Relaxed surfaces of Zr2CuN3 (R3m)

Miller indices refer to the conventional cell with roughly a = 3.3 Å, c = 22.7 Å. A slab's termination, or an adsorbate's site, needn't be the most stable one. Unless it was free, the lattice is the bulk crystal's, which may come from another functional.

A (01-15) slab (5 Cu, 15 N and 10 Zr atoms), relaxed in r2SCAN with the first 8 atoms held:
30
Lattice="3.2949 0 0 1.6475 9.1086 0 0 0 25.7428" pbc="T T F"
Cu 3.295 1.845 10.942
N 3.295 7.817 12.367
Zr 1.647 6.588 12.73
N 3.295 4.812 12.758
Zr 1.647 3.153 12.858
N 3.295 1.763 13.122
Cu 1.647 0.355 13.375
N 1.647 6.327 14.801
N 1.439 1.548 7.317
Cu 0.736 3.197 7.747
Zr 3.059 0.476 7.784
N 3.301 7.707 8.021
Zr 1.681 6.223 8.178
N 3.315 4.83 8.272
N 3.22 0.255 9.893
N 1.671 6.28 10.3
Zr 3.222 8.163 10.259
Zr 3.316 4.548 10.354
N 1.664 3.232 10.781
Zr 3.289 5.135 15.188
Zr 3.322 1.6 15.267
N 1.647 3.326 15.305
N 1.697 0.235 15.577
Cu 1.742 7.931 15.852
N 3.291 4.813 17.325
Zr 1.629 3.464 17.414
N 3.295 1.922 17.565
Zr 1.777 0.157 17.708
Cu 2.616 6.471 17.811
N 1.741 8.087 18.077

A (11-20) slab (7 Cu, 21 N and 14 Zr atoms), relaxed in r2SCAN with the first 18 atoms held:
42
Lattice="5.707 0 0 1.9023 7.7685 0 0 0 24.8848" pbc="T T F"
N 5.707 0.121 10.795
Zr 3.805 1.169 10.795
N 1.902 2.532 10.795
Zr 5.707 4.032 10.795
N 3.805 4.891 10.795
Cu 3.805 6.822 10.795
N 2.853 0.121 12.442
Zr 0.951 1.169 12.442
N 4.756 2.532 12.442
Zr 2.853 4.032 12.442
N 6.658 4.891 12.442
Cu 6.658 6.822 12.442
N 5.707 0.121 14.09
Zr 3.805 1.169 14.09
N 1.902 2.532 14.09
Zr 5.707 4.032 14.09
N 3.805 4.891 14.09
Cu 3.805 6.822 14.09
N 4.024 4.935 7.423
Cu 2.901 6.43 7.393
N 5.492 0.096 7.489
Zr 5.757 3.897 7.604
Zr 3.704 1.159 7.662
N 1.918 2.506 7.698
Zr 0.921 1.091 9.02
N 4.742 2.535 9.012
Zr 2.91 4.065 8.987
N 6.624 4.873 9.078
N 2.872 0.131 9.156
Cu 6.57 6.787 9.159
N 2.872 0.131 15.729
Cu 6.57 6.787 15.726
N 6.624 4.873 15.807
Zr 0.921 1.091 15.865
N 4.742 2.535 15.872
Zr 2.91 4.065 15.898
Zr 3.704 1.159 17.223
N 1.918 2.506 17.187
Zr 5.757 3.897 17.281
N 5.492 0.096 17.396
N 4.024 4.935 17.462
Cu 2.901 6.43 17.492

A (01-18) slab (5 Cu, 15 N and 10 Zr atoms), relaxed in r2SCAN with the first 10 atoms held:
30
Lattice="3.2949 0 0 0 10.8743 0 0 0 23.9203" pbc="T T F"
N 0 5.05 10.226
Zr 1.647 3.771 10.305
Cu 0 6.429 11.577
N 1.647 7.858 11.645
Zr 0 9.272 11.699
N 1.647 0.037 11.973
Zr 0 1.775 12.343
N 1.647 3.053 12.264
Cu 1.647 4.433 13.615
N 0 5.861 13.684
N 1.647 0.922 7.564
Cu 0 10.577 7.619
Zr 0 2.411 7.811
N 1.647 3.854 7.959
N 1.647 6.909 8.009
Zr 0 5.774 8.242
Cu 1.647 8.527 8.974
N 0 9.8 9.594
Zr 1.647 0.336 9.68
N 0 2.017 9.897
Zr 1.647 7.249 13.707
N 0 8.932 14.068
N 0 1.107 14.326
Zr 1.647 10.709 14.481
Cu 0 2.73 15.341
N 1.647 3.951 15.705
Zr 0 5.302 15.727
N 1.647 6.983 15.986
Zr 0 8.603 16.202
N 1.647 9.861 16.347

A (0001) slab (2 Cu, 6 N and 4 Zr atoms), relaxed in r2SCAN with the first 5 atoms held:
12
Lattice="3.2949 0 0 -1.6475 2.8535 0 0 0 28.6061" pbc="T T F"
Zr 1.647 0.951 12.479
N 0 1.902 13.338
Cu 0 1.902 15.268
N 0 0 16.337
Zr 1.647 0.951 17.385
Cu 0 0 7.654
N 1.647 0.951 8.47
Zr 0 1.902 9.65
N 0 0 10.921
N 0 1.902 18.619
Zr 0 0 20.27
N 1.647 0.951 20.998
